Relaxed structures from a DFT study of a vacancy of N at the 180° domain wall on (10-10) in wurtzite AlN

They can include metastable forms and reference structures, such as a clean host or a free molecule. Learned potentials proposed many of the starting structures, and made any amorphous part.

The defect with the wall at one place (Al216N215, charge +1), relaxed in r2SCAN+rVV10:
431
Lattice="14.9181 0 0 0 12.4148 0 -0.0006 1.5534 24.2525" pbc="T T T"
N 2.722 2.243 0.942
Al 4.642 2.243 0.946
N 7.695 2.243 0.942
Al 9.615 2.243 0.948
N 12.668 2.243 0.943
Al 14.588 2.243 0.947
N 2.722 5.346 0.941
Al 4.642 5.346 0.946
N 7.695 5.346 0.942
Al 9.615 5.346 0.948
N 12.668 5.346 0.943
Al 14.588 5.346 0.948
N 2.722 8.45 0.942
Al 4.642 8.45 0.946
N 7.695 8.45 0.942
Al 9.615 8.45 0.948
N 12.668 8.45 0.943
Al 14.588 8.45 0.948
N 2.722 11.554 0.942
Al 4.642 11.554 0.946
N 7.695 11.554 0.942
Al 9.615 11.554 0.948
N 12.668 11.554 0.943
Al 14.587 11.554 0.947
N 0.253 0.691 1.817
Al 2.141 0.691 1.804
N 5.226 0.691 1.815
Al 7.114 0.691 1.804
N 10.199 0.691 1.817
Al 12.086 0.691 1.806
N 0.253 3.794 1.817
Al 2.141 3.795 1.804
N 5.226 3.795 1.815
Al 7.114 3.795 1.804
N 10.199 3.794 1.817
Al 12.087 3.795 1.806
N 0.253 6.898 1.818
Al 2.141 6.898 1.805
N 5.226 6.898 1.815
Al 7.114 6.898 1.805
N 10.199 6.898 1.817
Al 12.087 6.898 1.806
N 0.253 10.002 1.817
Al 2.141 10.002 1.804
N 5.226 10.002 1.815
Al 7.114 10.002 1.804
N 10.199 10.002 1.817
Al 12.086 10.002 1.806
N 2.733 0.691 3.605
Al 4.628 0.691 3.607
N 7.706 0.691 3.605
Al 9.601 0.691 3.609
N 12.678 0.691 3.606
Al 14.574 0.691 3.609
N 2.733 3.795 3.605
Al 4.628 3.795 3.607
N 7.706 3.795 3.605
Al 9.601 3.795 3.609
N 12.679 3.795 3.607
Al 14.574 3.795 3.61
N 2.733 6.898 3.605
Al 4.628 6.898 3.607
N 7.706 6.898 3.605
Al 9.601 6.898 3.61
N 12.679 6.898 3.608
Al 14.574 6.898 3.611
N 2.733 10.002 3.605
Al 4.628 10.002 3.607
N 7.706 10.002 3.605
Al 9.601 10.002 3.609
N 12.679 10.002 3.607
Al 14.574 10.002 3.61
N 0.247 2.243 4.503
Al 2.147 2.243 4.495
N 5.22 2.243 4.5
Al 7.119 2.243 4.495
N 10.193 2.243 4.503
Al 12.091 2.243 4.497
N 0.247 5.346 4.505
Al 2.146 5.346 4.497
N 5.22 5.347 4.5
Al 7.119 5.347 4.496
N 10.193 5.346 4.503
Al 12.092 5.346 4.499
N 5.22 8.45 4.5
Al 7.119 8.45 4.496
N 0.247 8.451 4.505
Al 2.146 8.45 4.497
N 10.193 8.45 4.503
Al 12.092 8.45 4.499
N 0.247 11.554 4.503
Al 2.147 11.554 4.495
N 5.22 11.554 4.5
Al 7.119 11.554 4.496
N 10.193 11.554 4.503
Al 12.091 11.554 4.497
N 2.734 2.243 6.293
Al 4.633 2.244 6.288
N 7.706 2.243 6.293
Al 9.604 2.243 6.292
N 12.68 2.243 6.296
Al 14.576 2.243 6.291
N 2.733 5.346 6.294
Al 4.632 5.348 6.289
N 7.707 5.347 6.293
Al 9.604 5.347 6.293
N 12.68 5.346 6.297
Al 14.577 5.346 6.294
Al 4.632 8.449 6.289
N 2.733 8.451 6.294
N 7.707 8.45 6.293
Al 9.604 8.45 6.293
N 12.68 8.451 6.298
Al 14.577 8.451 6.294
N 2.734 11.554 6.293
Al 4.633 11.553 6.288
N 7.706 11.554 6.293
Al 9.604 11.554 6.292
N 12.68 11.554 6.296
Al 14.576 11.554 6.291
N 0.249 0.691 7.194
Al 2.147 0.691 7.18
N 5.22 0.691 7.186
Al 7.119 0.691 7.181
N 10.192 0.691 7.192
Al 12.088 0.691 7.183
N 0.248 3.791 7.197
Al 2.146 3.795 7.183
N 5.22 3.795 7.188
Al 7.118 3.796 7.183
N 10.193 3.794 7.192
Al 12.09 3.794 7.187
N 0.248 6.898 7.193
Al 2.146 6.898 7.184
N 5.22 6.898 7.189
Al 7.118 6.898 7.184
N 10.193 6.898 7.191
Al 12.09 6.899 7.187
N 0.248 10.006 7.197
Al 2.146 10.002 7.183
N 5.22 10.002 7.188
Al 7.118 10.001 7.183
N 10.193 10.003 7.192
Al 12.09 10.003 7.187
N 2.736 0.691 8.981
Al 4.637 0.691 8.973
N 7.705 0.691 8.98
Al 9.604 0.691 8.981
N 12.68 0.691 8.984
Al 14.573 0.691 8.975
N 2.732 3.794 8.983
Al 4.634 3.799 8.975
N 7.706 3.795 8.981
Al 9.605 3.796 8.981
N 12.681 3.79 8.988
Al 14.577 3.797 8.983
N 2.733 6.899 8.982
Al 4.634 6.899 8.978
N 7.706 6.899 8.982
Al 9.605 6.899 8.981
N 12.68 6.899 8.985
Al 14.578 6.899 8.982
N 2.732 10.004 8.983
Al 4.634 9.998 8.975
N 7.706 10.002 8.981
Al 9.605 10.001 8.981
N 12.681 10.007 8.988
Al 14.577 10 8.983
N 0.253 2.23 9.892
Al 2.149 2.242 9.859
N 5.218 2.244 9.872
Al 7.116 2.244 9.864
N 10.191 2.242 9.883
Al 12.083 2.24 9.868
N 0.248 5.344 9.882
Al 2.143 5.348 9.868
N 5.218 5.347 9.877
Al 7.115 5.348 9.869
N 10.193 5.346 9.879
Al 12.086 5.347 9.871
Al 2.143 8.449 9.868
Al 7.115 8.45 9.869
N 0.248 8.453 9.882
N 5.218 8.451 9.877
N 10.193 8.451 9.879
Al 12.086 8.45 9.871
N 0.253 11.567 9.892
Al 2.149 11.556 9.859
N 5.218 11.553 9.872
Al 7.116 11.553 9.864
N 10.191 11.555 9.883
Al 12.083 11.557 9.868
N 7.697 2.241 11.667
Al 9.588 2.243 11.676
N 12.701 2.231 11.676
N 2.739 2.251 11.663
Al 4.649 2.262 11.662
Al 14.574 2.257 11.668
N 2.739 5.347 11.666
N 7.712 5.346 11.666
Al 9.6 5.347 11.674
N 12.688 5.343 11.668
Al 14.572 5.349 11.674
Al 4.63 5.352 11.673
Al 4.63 8.445 11.673
Al 14.572 8.449 11.674
N 2.739 8.45 11.666
N 7.712 8.451 11.666
Al 9.6 8.45 11.674
N 12.688 8.455 11.669
N 2.739 11.547 11.663
Al 4.649 11.536 11.662
Al 14.574 11.541 11.668
N 7.697 11.556 11.667
Al 9.588 11.554 11.676
N 12.701 11.567 11.675
N 0.243 3.781 12.542
Al 2.164 3.806 12.54
N 5.205 3.8 12.542
Al 7.128 3.8 12.536
N 10.182 3.791 12.537
Al 12.098 3.796 12.538
N 0.237 6.899 12.541
Al 2.158 6.899 12.536
N 5.209 6.899 12.541
Al 7.13 6.899 12.535
N 10.183 6.899 12.539
Al 12.101 6.899 12.536
N 0.243 10.017 12.542
Al 2.164 9.992 12.54
N 5.205 9.998 12.542
Al 7.128 9.998 12.536
N 10.182 10.007 12.537
Al 12.098 10.001 12.538
N 5.163 13.106 12.548
Al 7.116 13.106 12.534
N 10.174 13.106 12.54
Al 12.081 13.106 12.538
Al 2.368 13.106 12.553
Al 0.334 3.801 14.423
N 2.252 3.798 14.413
Al 5.306 3.797 14.422
N 7.224 3.794 14.412
Al 10.277 3.796 14.419
N 12.2 3.795 14.411
Al 0.333 6.899 14.421
N 2.252 6.899 14.412
Al 5.309 6.899 14.42
N 7.227 6.899 14.412
Al 10.278 6.899 14.419
N 12.2 6.899 14.411
Al 0.334 9.997 14.423
N 2.252 10.001 14.413
Al 5.306 10.001 14.422
N 7.224 10.004 14.412
Al 10.277 10.002 14.419
N 12.2 10.003 14.411
Al 0.329 13.107 14.417
N 2.225 13.106 14.386
Al 5.314 13.106 14.432
N 7.221 13.106 14.407
Al 10.271 13.106 14.421
N 12.199 13.106 14.409
N 4.712 2.24 15.284
Al 7.808 2.245 15.278
N 9.695 2.243 15.285
Al 12.77 2.245 15.277
N 14.667 2.237 15.267
Al 2.831 2.258 15.285
N 4.722 5.347 15.287
Al 7.807 5.348 15.279
N 9.695 5.347 15.285
Al 12.777 5.349 15.279
N 14.667 5.346 15.285
Al 2.837 5.352 15.282
Al 2.837 8.446 15.282
Al 12.777 8.449 15.279
N 4.722 8.451 15.287
Al 7.807 8.45 15.279
N 9.695 8.452 15.285
N 14.667 8.452 15.285
Al 2.831 11.54 15.285
N 4.713 11.558 15.284
Al 7.808 11.553 15.278
N 9.695 11.555 15.285
Al 12.77 11.553 15.277
N 14.667 11.561 15.267
Al 0.343 2.242 17.084
N 2.237 2.24 17.068
Al 5.32 2.244 17.086
N 7.214 2.243 17.071
Al 10.292 2.244 17.084
N 12.19 2.244 17.071
Al 0.346 5.349 17.084
N 2.241 5.347 17.074
Al 5.321 5.348 17.085
N 7.215 5.347 17.074
Al 10.292 5.348 17.083
N 12.188 5.347 17.074
Al 0.346 8.45 17.084
N 2.241 8.452 17.074
Al 5.321 8.451 17.085
N 7.215 8.451 17.074
Al 10.292 8.451 17.083
N 12.188 8.451 17.074
Al 0.343 11.557 17.084
N 2.237 11.558 17.068
Al 5.32 11.555 17.086
N 7.214 11.556 17.071
Al 10.292 11.554 17.084
N 12.19 11.555 17.071
Al 2.828 3.796 17.971
N 4.726 3.794 17.968
Al 7.802 3.796 17.971
N 9.701 3.795 17.97
Al 12.772 3.797 17.971
N 14.673 3.793 17.964
Al 2.83 6.899 17.972
N 4.728 6.899 17.97
Al 7.803 6.899 17.971
N 9.701 6.899 17.97
Al 12.773 6.899 17.972
N 14.673 6.899 17.969
Al 2.828 10.002 17.971
N 4.726 10.004 17.968
Al 7.803 10.003 17.971
N 9.701 10.004 17.97
Al 12.773 10.002 17.971
N 14.673 10.005 17.964
Al 2.829 13.107 17.973
N 4.726 13.107 17.969
Al 7.803 13.107 17.971
N 9.702 13.107 17.97
Al 12.771 13.107 17.972
N 14.671 13.107 17.966
Al 0.342 3.795 19.767
N 2.24 3.794 19.76
Al 5.316 3.795 19.768
N 7.214 3.795 19.761
Al 10.288 3.796 19.768
N 12.187 3.796 19.761
Al 0.342 6.899 19.768
N 2.241 6.899 19.762
Al 5.316 6.899 19.768
N 7.214 6.899 19.762
Al 10.288 6.899 19.768
N 12.187 6.899 19.762
Al 0.342 10.004 19.767
N 2.24 10.004 19.76
Al 5.316 10.003 19.768
N 7.214 10.004 19.761
Al 10.288 10.003 19.768
N 12.187 10.003 19.761
Al 0.341 13.107 19.768
N 2.24 13.107 19.76
Al 5.316 13.107 19.768
N 7.214 13.107 19.761
Al 10.288 13.107 19.768
N 12.187 13.107 19.761
Al 2.833 2.244 20.655
N 4.728 2.244 20.657
Al 7.806 2.244 20.655
N 9.701 2.244 20.658
Al 12.777 2.244 20.655
N 14.673 2.244 20.657
Al 2.833 5.347 20.654
N 4.728 5.347 20.657
Al 7.806 5.348 20.654
N 9.701 5.347 20.658
Al 12.778 5.348 20.655
N 14.673 5.347 20.657
Al 2.833 8.452 20.654
N 4.728 8.452 20.657
Al 7.806 8.451 20.655
N 9.701 8.451 20.658
Al 12.778 8.451 20.655
N 14.673 8.452 20.657
Al 2.833 11.555 20.655
N 4.728 11.555 20.657
Al 7.806 11.555 20.655
N 9.701 11.555 20.658
Al 12.777 11.555 20.655
N 14.673 11.555 20.657
N 2.235 2.244 22.446
N 7.208 2.244 22.447
N 12.181 2.244 22.447
N 2.235 5.347 22.446
N 7.208 5.348 22.447
N 12.181 5.348 22.447
N 2.235 8.452 22.446
N 7.208 8.452 22.447
N 12.181 8.452 22.447
N 2.235 11.555 22.446
N 7.208 11.555 22.447
N 12.181 11.555 22.447
Al 0.347 2.244 22.459
Al 5.32 2.244 22.459
Al 10.293 2.244 22.459
Al 0.347 5.347 22.459
Al 5.32 5.348 22.459
Al 10.293 5.348 22.459
Al 0.347 8.452 22.459
Al 5.32 8.451 22.459
Al 10.293 8.451 22.459
Al 0.347 11.555 22.459
Al 5.32 11.555 22.459
Al 10.293 11.555 22.46
Al 2.818 3.796 23.316
N 4.738 3.796 23.32
Al 7.792 3.796 23.316
N 9.712 3.796 23.321
Al 12.764 3.796 23.317
N 14.684 3.796 23.321
Al 2.818 6.9 23.316
N 4.738 6.9 23.32
Al 7.792 6.9 23.316
N 9.712 6.9 23.321
Al 12.764 6.9 23.317
N 14.684 6.9 23.321
Al 2.818 10.003 23.316
N 4.738 10.003 23.32
Al 7.792 10.003 23.317
N 9.712 10.003 23.322
Al 12.764 10.003 23.317
N 14.684 10.003 23.321
Al 2.818 13.107 23.316
N 4.738 13.107 23.32
Al 7.792 13.107 23.316
N 9.712 13.107 23.321
Al 12.764 13.107 23.317
N 14.684 13.107 23.321

The defect with the wall at one place (Al216N215, charge +1), relaxed in r2SCAN+rVV10:
431
Lattice="14.9181 0 0 0 12.4148 0 -0.0006 1.5534 24.2525" pbc="T T T"
N 2.722 2.243 0.941
Al 4.642 2.243 0.947
N 7.695 2.243 0.942
Al 9.615 2.243 0.948
N 12.668 2.243 0.942
Al 14.588 2.243 0.947
N 2.722 5.346 0.941
Al 4.643 5.346 0.947
N 7.696 5.346 0.942
Al 9.615 5.346 0.948
N 12.668 5.346 0.942
Al 14.588 5.346 0.947
N 2.722 8.45 0.941
Al 4.642 8.45 0.947
N 7.696 8.45 0.942
Al 9.615 8.45 0.948
N 12.668 8.45 0.942
Al 14.588 8.45 0.947
N 2.722 11.554 0.941
Al 4.642 11.554 0.947
N 7.696 11.554 0.942
Al 9.615 11.554 0.948
N 12.668 11.554 0.942
Al 14.588 11.553 0.947
N 0.253 0.691 1.816
Al 2.141 0.691 1.804
N 5.226 0.691 1.815
Al 7.114 0.691 1.804
N 10.199 0.691 1.817
Al 12.086 0.691 1.805
N 0.253 3.794 1.816
Al 2.141 3.795 1.804
N 5.226 3.794 1.815
Al 7.114 3.795 1.804
N 10.199 3.794 1.817
Al 12.087 3.795 1.805
N 0.253 6.898 1.817
Al 2.141 6.898 1.804
N 5.226 6.898 1.816
Al 7.114 6.898 1.805
N 10.199 6.898 1.817
Al 12.087 6.898 1.806
N 0.253 10.002 1.816
Al 2.141 10.002 1.804
N 5.226 10.002 1.815
Al 7.114 10.002 1.804
N 10.199 10.002 1.817
Al 12.087 10.002 1.805
N 2.732 0.691 3.604
Al 4.628 0.691 3.608
N 7.705 0.691 3.605
Al 9.6 0.691 3.609
N 12.678 0.691 3.606
Al 14.573 0.691 3.608
N 2.732 3.795 3.604
Al 4.628 3.795 3.608
N 7.705 3.795 3.605
Al 9.6 3.795 3.609
N 12.678 3.795 3.606
Al 14.573 3.795 3.608
N 2.732 6.898 3.605
Al 4.628 6.898 3.608
N 7.705 6.898 3.605
Al 9.6 6.898 3.61
N 12.678 6.898 3.607
Al 14.573 6.898 3.609
N 2.732 10.002 3.605
Al 4.628 10.002 3.608
N 7.705 10.002 3.605
Al 9.6 10.002 3.609
N 12.678 10.002 3.606
Al 14.573 10.002 3.608
N 0.246 2.243 4.502
Al 2.146 2.243 4.495
N 5.219 2.243 4.5
Al 7.118 2.243 4.496
N 10.191 2.243 4.503
Al 12.09 2.243 4.497
N 0.246 5.346 4.503
Al 2.146 5.347 4.496
N 5.219 5.346 4.501
Al 7.118 5.347 4.497
N 10.192 5.346 4.503
Al 12.09 5.346 4.498
N 0.246 8.451 4.503
Al 2.146 8.45 4.496
N 5.219 8.45 4.501
Al 7.118 8.45 4.497
N 10.192 8.45 4.503
Al 12.09 8.45 4.498
N 0.246 11.554 4.502
Al 2.146 11.554 4.495
N 5.219 11.554 4.5
Al 7.118 11.554 4.496
N 10.191 11.554 4.503
Al 12.09 11.554 4.497
N 2.732 2.243 6.293
Al 4.63 2.244 6.289
N 7.704 2.243 6.294
Al 9.601 2.243 6.292
N 12.678 2.243 6.295
Al 14.574 2.243 6.289
N 2.732 5.347 6.293
Al 4.63 5.347 6.29
N 7.705 5.346 6.294
Al 9.602 5.347 6.292
N 12.678 5.346 6.296
Al 14.575 5.347 6.292
Al 4.63 8.45 6.29
Al 14.575 8.45 6.292
N 2.732 8.45 6.293
N 7.704 8.45 6.294
Al 9.602 8.45 6.292
N 12.678 8.451 6.296
N 2.732 11.554 6.293
Al 4.631 11.553 6.289
N 7.704 11.554 6.294
Al 9.601 11.554 6.292
N 12.678 11.554 6.295
Al 14.574 11.554 6.289
N 0.246 0.691 7.191
Al 2.145 0.691 7.18
N 5.217 0.691 7.189
Al 7.116 0.691 7.184
N 10.19 0.691 7.192
Al 12.086 0.691 7.183
N 0.246 3.792 7.193
Al 2.145 3.795 7.183
N 5.217 3.795 7.189
Al 7.116 3.795 7.185
N 10.191 3.794 7.192
Al 12.088 3.795 7.186
N 0.246 6.899 7.192
Al 2.144 6.898 7.185
N 5.218 6.898 7.189
Al 7.116 6.899 7.186
N 10.191 6.899 7.191
Al 12.088 6.899 7.187
N 0.246 10.005 7.193
Al 2.145 10.002 7.183
N 5.217 10.002 7.189
Al 7.116 10.002 7.185
N 10.191 10.003 7.192
Al 12.088 10.002 7.186
N 2.731 0.691 8.98
Al 4.631 0.691 8.974
N 7.701 0.691 8.982
Al 9.598 0.691 8.98
N 12.678 0.691 8.982
Al 14.57 0.691 8.97
N 2.73 3.794 8.982
Al 4.63 3.798 8.976
N 7.702 3.794 8.982
Al 9.6 3.796 8.98
N 12.679 3.792 8.986
Al 14.573 3.801 8.975
N 2.731 6.899 8.982
Al 4.63 6.899 8.977
N 7.703 6.899 8.982
Al 9.601 6.899 8.979
N 12.678 6.899 8.984
Al 14.575 6.899 8.979
N 2.729 10.003 8.982
Al 4.63 9.999 8.976
N 7.702 10.003 8.982
Al 9.6 10.001 8.98
N 12.679 10.005 8.986
Al 14.573 9.996 8.975
N 0.249 2.234 9.883
Al 2.148 2.243 9.862
N 5.211 2.243 9.877
Al 7.112 2.244 9.872
N 10.191 2.242 9.882
Al 12.083 2.241 9.868
N 0.245 5.344 9.88
Al 2.144 5.348 9.873
N 5.215 5.347 9.877
Al 7.114 5.347 9.874
N 10.19 5.346 9.878
Al 12.085 5.347 9.874
Al 2.144 8.449 9.873
Al 7.114 8.45 9.874
Al 12.085 8.45 9.874
N 0.245 8.453 9.88
N 5.215 8.45 9.877
N 10.19 8.451 9.878
N 0.249 11.563 9.883
Al 2.148 11.555 9.862
N 5.211 11.554 9.877
Al 7.112 11.553 9.872
N 10.191 11.555 9.882
Al 12.083 11.556 9.868
Al 14.569 2.279 11.647
Al 14.569 11.518 11.647
N 2.716 2.243 11.668
Al 4.639 2.249 11.666
N 7.695 2.242 11.669
Al 9.593 2.243 11.67
N 12.692 2.234 11.675
N 2.729 5.346 11.668
Al 4.631 5.35 11.668
N 7.702 5.346 11.669
Al 9.601 5.347 11.669
N 12.679 5.344 11.671
Al 14.575 5.353 11.668
Al 4.631 8.448 11.668
Al 14.575 8.445 11.668
N 2.729 8.451 11.668
N 7.702 8.451 11.669
Al 9.601 8.45 11.669
N 12.679 8.454 11.671
Al 4.639 11.549 11.666
N 2.716 11.555 11.668
N 7.695 11.556 11.669
Al 9.593 11.554 11.67
N 12.692 11.564 11.675
N 0.249 3.785 12.569
Al 2.147 3.804 12.565
N 5.211 3.795 12.565
Al 7.11 3.797 12.559
N 10.191 3.791 12.563
Al 12.081 3.8 12.564
N 0.246 6.899 12.567
Al 2.143 6.899 12.561
N 5.216 6.899 12.565
Al 7.112 6.899 12.559
N 10.19 6.899 12.564
Al 12.083 6.899 12.56
N 0.249 10.013 12.569
Al 2.147 9.993 12.565
N 5.211 10.003 12.565
Al 7.109 10.001 12.559
N 10.191 10.006 12.563
Al 12.081 9.998 12.564
Al 2.219 13.106 12.558
N 5.2 13.106 12.565
Al 7.105 13.106 12.559
N 10.189 13.106 12.565
Al 12.075 13.106 12.559
N 2.725 13.106 14.35
N 12.694 13.106 14.345
N 2.739 3.796 14.352
Al 4.63 3.799 14.367
N 7.707 3.794 14.352
Al 9.595 3.796 14.364
N 12.685 3.795 14.352
Al 14.568 3.803 14.369
N 2.74 6.899 14.352
Al 4.629 6.899 14.366
N 7.71 6.899 14.352
Al 9.597 6.899 14.364
N 12.685 6.899 14.352
Al 14.572 6.899 14.368
N 2.739 10.001 14.352
Al 4.63 9.999 14.367
N 7.707 10.004 14.352
Al 9.595 10.002 14.364
N 12.685 10.003 14.352
Al 14.568 9.994 14.369
Al 4.635 13.106 14.37
N 7.702 13.106 14.351
Al 9.589 13.106 14.365
Al 14.553 13.106 14.436
N 0.245 2.244 15.215
N 5.2 2.243 15.229
Al 7.125 2.245 15.224
N 10.18 2.241 15.224
Al 2.167 2.253 15.228
Al 12.091 2.252 15.224
N 0.239 5.346 15.226
N 5.208 5.347 15.228
Al 7.129 5.348 15.224
N 10.18 5.346 15.225
Al 12.098 5.35 15.224
Al 2.16 5.35 15.226
Al 2.16 8.447 15.226
Al 7.129 8.449 15.224
Al 12.098 8.448 15.224
N 0.239 8.452 15.226
N 5.208 8.45 15.229
N 10.18 8.452 15.225
Al 2.167 11.545 15.228
Al 12.091 11.546 15.224
N 0.244 11.554 15.215
N 5.2 11.555 15.229
Al 7.125 11.553 15.224
N 10.18 11.557 15.224
Al 0.339 2.245 17.116
N 2.255 2.244 17.097
Al 5.308 2.244 17.113
N 7.226 2.244 17.098
Al 10.277 2.243 17.109
N 12.201 2.243 17.094
Al 0.336 5.349 17.11
N 2.255 5.347 17.099
Al 5.309 5.348 17.11
N 7.228 5.347 17.099
Al 10.278 5.347 17.108
N 12.2 5.347 17.098
Al 0.336 8.449 17.11
N 2.255 8.451 17.099
Al 5.309 8.45 17.11
N 7.228 8.451 17.099
Al 10.278 8.451 17.108
N 12.2 8.451 17.097
Al 0.339 11.553 17.116
N 2.254 11.555 17.097
Al 5.308 11.554 17.113
N 7.226 11.555 17.098
Al 10.277 11.555 17.109
N 12.201 11.556 17.094
Al 2.838 3.798 17.968
N 4.724 3.796 17.974
Al 7.809 3.796 17.966
N 9.697 3.794 17.972
Al 12.78 3.796 17.964
N 14.669 3.795 17.969
Al 2.838 6.899 17.967
N 4.724 6.899 17.974
Al 7.809 6.899 17.966
N 9.697 6.899 17.973
Al 12.78 6.899 17.965
N 14.669 6.899 17.972
Al 2.838 10 17.968
N 4.724 10.003 17.974
Al 7.809 10.002 17.966
N 9.697 10.004 17.972
Al 12.78 10.002 17.964
N 14.669 10.004 17.969
Al 2.838 13.107 17.968
N 4.723 13.106 17.974
Al 7.808 13.107 17.965
N 9.697 13.106 17.973
Al 12.779 13.106 17.965
N 14.669 13.106 17.967
Al 0.348 3.796 19.773
N 2.244 3.795 19.761
Al 5.322 3.796 19.774
N 7.218 3.795 19.762
Al 10.293 3.796 19.772
N 12.19 3.795 19.76
Al 0.348 6.899 19.772
N 2.244 6.899 19.762
Al 5.322 6.899 19.773
N 7.218 6.899 19.762
Al 10.293 6.899 19.772
N 12.19 6.899 19.761
Al 0.348 10.002 19.773
N 2.244 10.003 19.761
Al 5.322 10.003 19.774
N 7.218 10.003 19.762
Al 10.293 10.003 19.772
N 12.19 10.004 19.76
Al 0.347 13.107 19.773
N 2.243 13.107 19.76
Al 5.322 13.107 19.774
N 7.218 13.107 19.761
Al 10.293 13.107 19.773
N 12.19 13.107 19.76
Al 2.834 2.244 20.654
N 4.73 2.244 20.658
Al 7.807 2.244 20.654
N 9.704 2.244 20.658
Al 12.779 2.244 20.653
N 14.676 2.244 20.656
Al 2.834 5.348 20.654
N 4.731 5.347 20.658
Al 7.807 5.348 20.654
N 9.704 5.347 20.658
Al 12.779 5.348 20.653
N 14.676 5.347 20.657
Al 2.834 8.451 20.654
N 4.731 8.451 20.658
Al 7.807 8.451 20.654
N 9.704 8.451 20.658
Al 12.779 8.451 20.653
N 14.676 8.451 20.657
Al 2.834 11.555 20.654
N 4.73 11.555 20.658
Al 7.808 11.555 20.654
N 9.704 11.555 20.658
Al 12.779 11.555 20.653
N 14.676 11.555 20.656
N 2.236 2.244 22.446
N 7.21 2.244 22.447
N 12.183 2.244 22.446
N 2.237 5.348 22.447
N 7.21 5.348 22.447
N 12.183 5.347 22.446
N 2.236 8.451 22.447
N 7.21 8.451 22.447
N 12.183 8.451 22.446
N 2.236 11.555 22.446
N 7.21 11.555 22.447
N 12.183 11.555 22.446
Al 0.349 2.244 22.46
Al 5.322 2.244 22.46
Al 10.295 2.244 22.46
Al 0.349 5.348 22.46
Al 5.322 5.348 22.46
Al 10.295 5.348 22.46
Al 0.349 8.451 22.46
Al 5.322 8.451 22.46
Al 10.295 8.451 22.46
Al 0.349 11.555 22.46
Al 5.322 11.555 22.46
Al 10.295 11.555 22.46
Al 2.82 3.796 23.316
N 4.74 3.796 23.321
Al 7.793 3.796 23.316
N 9.713 3.796 23.322
Al 12.765 3.796 23.316
N 14.685 3.796 23.32
Al 2.82 6.9 23.316
N 4.74 6.899 23.321
Al 7.793 6.899 23.316
N 9.713 6.899 23.321
Al 12.765 6.9 23.316
N 14.685 6.9 23.321
Al 2.82 10.003 23.316
N 4.74 10.003 23.321
Al 7.793 10.003 23.316
N 9.713 10.003 23.322
Al 12.765 10.003 23.316
N 14.685 10.003 23.321
Al 2.82 13.107 23.316
N 4.74 13.107 23.321
Al 7.793 13.107 23.316
N 9.713 13.107 23.322
Al 12.765 13.107 23.316
N 14.685 13.107 23.32
